Relaxed structures: P21/c LaTaO4(100) on Pnma Sb2Se3(100)

2 cells of LaTaO4(100) on 2 of Sb2Se3(100), with [001] along [010]; the film is strained by +4.6% and +2.4% in the plane and −2.9% along its normal. The learned potential PET-MAD placed the film on the substrate, for up to three pairs of terminations. DFT then relaxed up to 6 Å on each side of the interface, with the rest of the substrate held and the rest of the film rigid, and the same atoms of each slab alone.

The interface (24 La, 96 O, 32 Sb, 48 Se and 24 Ta atoms), relaxed in r2SCAN+rVV10:
224
Lattice="7.983 0 0 0 11.6356 0 0 0 60.48" pbc="T T F"
Se 0.994 2.22 7.517
Se 4.985 2.22 7.517
Se 2.988 5.281 8.334
Se 6.979 5.281 8.334
Sb 2.986 0.526 8.389
Sb 6.977 0.526 8.389
Se 0.997 10.084 9.513
Se 4.989 10.084 9.513
Sb 0.992 4.043 9.579
Sb 4.984 4.043 9.579
Sb 2.988 7.879 10.496
Sb 6.979 7.879 10.496
Se 2.992 1.492 10.767
Se 6.983 1.492 10.767
Se 0.994 6.416 11.598
Se 4.985 6.416 11.598
Sb 0.993 11.212 11.842
Sb 4.984 11.212 11.842
Se 2.994 9.385 12.667
Se 6.985 9.385 12.667
Se 0.998 3.567 13.621
Se 4.989 3.567 13.621
Sb 2.994 5.378 14.4
Sb 6.985 5.378 14.4
Se 2.994 0.633 14.613
Se 6.985 0.633 14.613
Se 0.998 7.304 15.502
Se 4.989 7.304 15.502
Sb 0.998 1.996 15.783
Sb 4.989 1.996 15.783
Sb 2.994 9.64 16.502
Sb 6.985 9.64 16.502
Se 2.994 4.331 16.782
Se 6.985 4.331 16.782
Se 0.998 11.002 17.672
Se 4.989 11.002 17.672
Sb 0.998 6.258 17.884
Sb 4.989 6.258 17.884
Se 2.994 8.068 18.663
Se 6.985 8.068 18.663
Se 0.998 2.251 19.618
Se 4.989 2.251 19.618
Sb 2.994 0.44 20.397
Sb 6.985 0.44 20.397
Se 2.994 5.184 20.609
Se 6.985 5.184 20.609
Se 0.998 10.149 21.499
Se 4.989 10.149 21.499
Sb 0.998 3.822 21.779
Sb 4.989 3.822 21.779
Sb 2.994 7.814 22.498
Sb 6.985 7.814 22.498
Se 2.994 1.487 22.779
Se 6.985 1.487 22.779
Se 0.998 6.451 23.668
Se 4.989 6.451 23.668
Sb 0.998 11.196 23.88
Sb 4.989 11.196 23.88
Se 2.994 9.385 24.66
Se 6.985 9.385 24.66
Se 0.973 3.606 25.577
Se 4.979 3.604 25.6
Sb 3.018 5.499 26.484
Sb 6.921 5.502 26.492
Se 2.999 0.696 26.608
Se 6.943 0.68 26.594
Se 0.981 7.243 27.567
Se 4.964 7.132 27.698
Sb 4.965 2.178 27.771
Sb 0.981 2.324 27.805
Sb 2.986 10.169 28.284
Sb 6.959 10.191 28.267
Se 2.952 4.174 28.748
Se 7.001 4.21 28.772
Se 0.975 11.076 29.768
Se 4.978 11.106 29.781
Sb 0.959 6.321 29.982
Sb 4.93 6.376 30.353
Se 2.955 8.13 30.555
Se 6.964 8.05 30.626
O 4.785 6.524 32.749
O 0.742 3.868 32.806
O 4.819 0.791 32.851
O 0.877 9.655 32.905
O 1.18 0.984 33.188
O 5.161 3.667 33.164
O 1.157 6.765 33.2
O 5.151 9.474 33.208
La 7.069 2.246 33.594
La 3.022 8.258 33.623
La 3.093 2.346 33.674
La 7.046 8.069 33.707
Ta 0.992 5.153 34.158
Ta 4.989 5.252 34.187
Ta 0.991 11.008 34.177
Ta 4.988 11.084 34.165
O 2.963 4.801 34.279
O 6.95 5.595 34.293
O 2.997 10.694 34.314
O 6.986 11.437 34.286
O 4.638 7.121 35.206
O 4.603 1.3 35.27
O 0.591 3.299 35.251
O 0.606 9.171 35.308
O 1.256 0.438 35.932
O 5.199 4.171 35.894
O 1.207 6.243 35.916
O 5.245 9.986 35.913
O 6.84 1.893 36.782
Ta 0.96 2.219 36.838
O 2.848 2.725 36.751
O 6.839 7.7 36.771
Ta 0.953 8.032 36.84
Ta 4.941 8.2 36.837
O 2.858 8.515 36.752
Ta 4.953 2.373 36.855
O 4.631 0.897 38.047
La 2.786 5.093 38.04
O 4.631 6.715 38.047
La 2.786 10.911 38.04
O 0.668 3.682 38.072
La 6.786 5.328 38.062
O 0.668 9.5 38.072
La 6.786 11.145 38.062
O 0.958 0.975 38.409
O 4.955 3.622 38.403
O 0.958 6.793 38.409
O 4.955 9.44 38.403
O 6.618 0.74 40.039
O 2.614 3.881 40.044
O 6.618 6.557 40.039
O 2.614 9.698 40.044
O 2.95 0.781 40.404
La 0.812 2.206 40.389
La 4.808 2.418 40.416
O 6.905 3.856 40.392
O 2.95 6.598 40.404
La 0.812 8.024 40.389
La 4.808 8.236 40.416
O 6.905 9.674 40.392
Ta 2.78 5.127 41.609
Ta 6.787 5.312 41.622
O 0.699 5.678 41.641
Ta 2.78 10.945 41.609
Ta 6.787 11.13 41.622
O 0.699 11.496 41.641
O 4.673 4.75 41.66
O 4.673 10.568 41.66
O 6.179 1.31 42.468
O 2.17 3.301 42.479
O 6.179 7.128 42.468
O 2.17 9.119 42.479
O 2.897 0.389 43.237
O 6.914 4.222 43.23
O 2.897 6.206 43.237
O 6.914 10.04 43.23
O 0.41 1.87 44.092
Ta 2.494 2.246 44.092
Ta 6.492 2.355 44.103
O 4.407 2.719 44.079
O 0.41 7.688 44.092
Ta 2.494 8.064 44.092
Ta 6.492 8.172 44.103
O 4.407 8.537 44.079
O 6.176 0.897 45.3
O 2.213 3.682 45.325
La 4.331 5.093 45.292
La 0.348 5.328 45.315
O 6.176 6.715 45.3
O 2.213 9.5 45.325
La 4.331 10.911 45.292
La 0.348 11.145 45.315
O 2.502 0.975 45.662
O 6.499 3.622 45.656
O 2.502 6.793 45.662
O 6.499 9.44 45.656
O 0.179 0.74 47.292
O 4.159 3.881 47.297
O 0.179 6.557 47.292
O 4.159 9.698 47.297
La 2.357 2.206 47.641
O 0.467 3.856 47.645
La 2.357 8.024 47.641
O 0.467 9.674 47.645
O 4.494 0.781 47.656
La 6.353 2.418 47.669
O 4.494 6.598 47.656
La 6.353 8.236 47.669
Ta 4.303 5.109 48.873
Ta 0.312 5.335 48.878
O 2.258 5.652 48.943
Ta 4.303 10.926 48.873
Ta 0.312 11.153 48.878
O 2.258 11.47 48.943
O 6.248 4.785 48.959
O 6.248 10.603 48.959
O 7.845 1.246 49.81
O 3.861 3.384 49.82
O 7.845 7.064 49.81
O 3.861 9.201 49.82
O 4.474 0.442 50.443
O 0.493 4.182 50.442
O 4.474 6.26 50.443
O 0.493 10 50.442
O 2.121 1.923 51.448
O 6.114 2.692 51.448
O 2.121 7.74 51.448
O 6.114 8.51 51.448
Ta 4.068 2.269 51.576
Ta 0.079 2.355 51.576
Ta 4.068 8.087 51.576
Ta 0.079 8.173 51.576
La 5.997 5.187 52.031
La 2.013 5.254 52.038
La 5.997 11.005 52.031
La 2.013 11.072 52.038
O 7.928 0.722 52.527
O 3.935 3.895 52.539
O 7.928 6.539 52.527
O 3.935 9.713 52.539
O 4.319 0.948 52.882
O 0.328 3.669 52.884
O 4.319 6.766 52.882
O 0.328 9.487 52.884

The strained slab of P21/c LaTaO4(100) alone (24 La, 96 O and 24 Ta atoms), relaxed in r2SCAN+rVV10:
144
Lattice="7.983 0 0 0 11.6356 0 0 0 33.6" pbc="T T F"
O 4.745 0.724 6.78
O 0.759 3.799 6.79
O 4.745 6.542 6.78
O 0.759 9.617 6.79
O 1.163 0.926 7.132
O 5.155 3.604 7.12
O 1.163 6.744 7.132
O 5.155 9.422 7.12
La 7.063 2.211 7.603
La 3.081 2.318 7.6
La 7.063 8.028 7.603
La 3.081 8.136 7.6
Ta 0.988 5.122 8.098
Ta 4.98 5.224 8.093
Ta 0.988 10.94 8.098
Ta 4.98 11.041 8.093
O 2.957 4.77 8.221
O 6.949 5.577 8.218
O 2.957 10.588 8.221
O 6.949 11.395 8.218
O 4.573 1.236 9.212
O 0.562 3.297 9.227
O 4.573 7.054 9.212
O 0.562 9.115 9.227
O 5.198 4.114 9.837
O 5.198 9.932 9.837
O 1.207 0.4 9.853
O 1.207 6.218 9.853
O 6.818 1.843 10.713
O 2.825 2.679 10.695
O 6.818 7.661 10.713
O 2.825 8.497 10.695
Ta 0.936 2.18 10.785
Ta 4.928 2.344 10.788
Ta 0.936 7.998 10.785
Ta 4.928 8.161 10.788
O 4.608 0.862 11.992
O 0.644 3.647 12.017
La 2.762 5.058 11.984
La 6.762 5.292 12.007
O 4.608 6.68 11.992
O 0.644 9.465 12.017
La 2.762 10.876 11.984
La 6.762 11.11 12.007
O 4.931 3.587 12.348
O 4.931 9.404 12.348
O 0.934 0.939 12.353
O 0.934 6.757 12.353
O 6.594 0.704 13.984
O 2.59 3.845 13.989
O 6.594 6.522 13.984
O 2.59 9.663 13.989
O 2.926 0.745 14.348
La 0.788 2.17 14.333
O 6.881 3.821 14.337
O 2.926 6.563 14.348
La 0.788 7.988 14.333
O 6.881 9.638 14.337
La 4.784 2.382 14.361
La 4.784 8.2 14.361
O 4.649 4.715 15.604
Ta 2.756 5.091 15.554
Ta 6.763 5.276 15.567
O 0.675 5.643 15.585
O 4.649 10.532 15.604
Ta 2.756 10.909 15.554
Ta 6.763 11.094 15.567
O 0.675 11.46 15.585
O 6.155 1.275 16.413
O 2.146 3.265 16.424
O 6.155 7.093 16.413
O 2.146 9.083 16.424
O 2.873 0.353 17.181
O 6.89 4.186 17.174
O 2.873 6.171 17.181
O 6.89 10.004 17.174
O 0.386 1.834 18.037
Ta 2.47 2.211 18.036
Ta 6.468 2.319 18.048
O 4.383 2.684 18.023
O 0.386 7.652 18.037
Ta 2.47 8.028 18.036
Ta 6.468 8.137 18.048
O 4.383 8.501 18.023
O 6.152 0.862 19.245
La 4.307 5.058 19.237
O 6.152 6.68 19.245
La 4.307 10.876 19.237
O 2.189 3.647 19.269
La 0.324 5.292 19.259
O 2.189 9.465 19.269
La 0.324 11.11 19.259
O 2.478 0.939 19.606
O 6.475 3.587 19.601
O 2.478 6.757 19.606
O 6.475 9.404 19.601
O 0.156 0.704 21.237
O 4.135 3.845 21.242
O 0.156 6.522 21.237
O 4.135 9.663 21.242
O 4.47 0.745 21.601
La 2.333 2.17 21.586
La 6.329 2.382 21.614
O 0.443 3.821 21.589
O 4.47 6.563 21.601
La 2.333 7.988 21.586
La 6.329 8.2 21.614
O 0.443 9.638 21.589
Ta 4.279 5.073 22.818
Ta 0.288 5.3 22.823
Ta 4.279 10.891 22.818
Ta 0.288 11.118 22.823
O 6.224 4.75 22.903
O 2.234 5.616 22.888
O 6.224 10.568 22.903
O 2.234 11.434 22.888
O 7.821 1.21 23.755
O 3.837 3.348 23.765
O 7.821 7.028 23.755
O 3.837 9.166 23.765
O 4.45 0.407 24.388
O 0.469 4.147 24.387
O 4.45 6.225 24.388
O 0.469 9.964 24.387
O 2.097 1.887 25.393
O 6.09 2.657 25.392
O 2.097 7.705 25.393
O 6.09 8.475 25.392
Ta 4.044 2.233 25.52
Ta 0.055 2.319 25.521
Ta 0.055 8.137 25.521
Ta 4.044 8.051 25.52
La 1.989 5.218 25.983
La 5.973 5.152 25.976
La 1.989 11.036 25.983
La 5.973 10.97 25.976
O 7.904 0.686 26.472
O 3.911 3.86 26.483
O 7.904 6.504 26.472
O 3.911 9.677 26.483
O 4.295 0.913 26.826
O 0.304 3.634 26.828
O 4.295 6.731 26.826
O 0.304 9.451 26.828
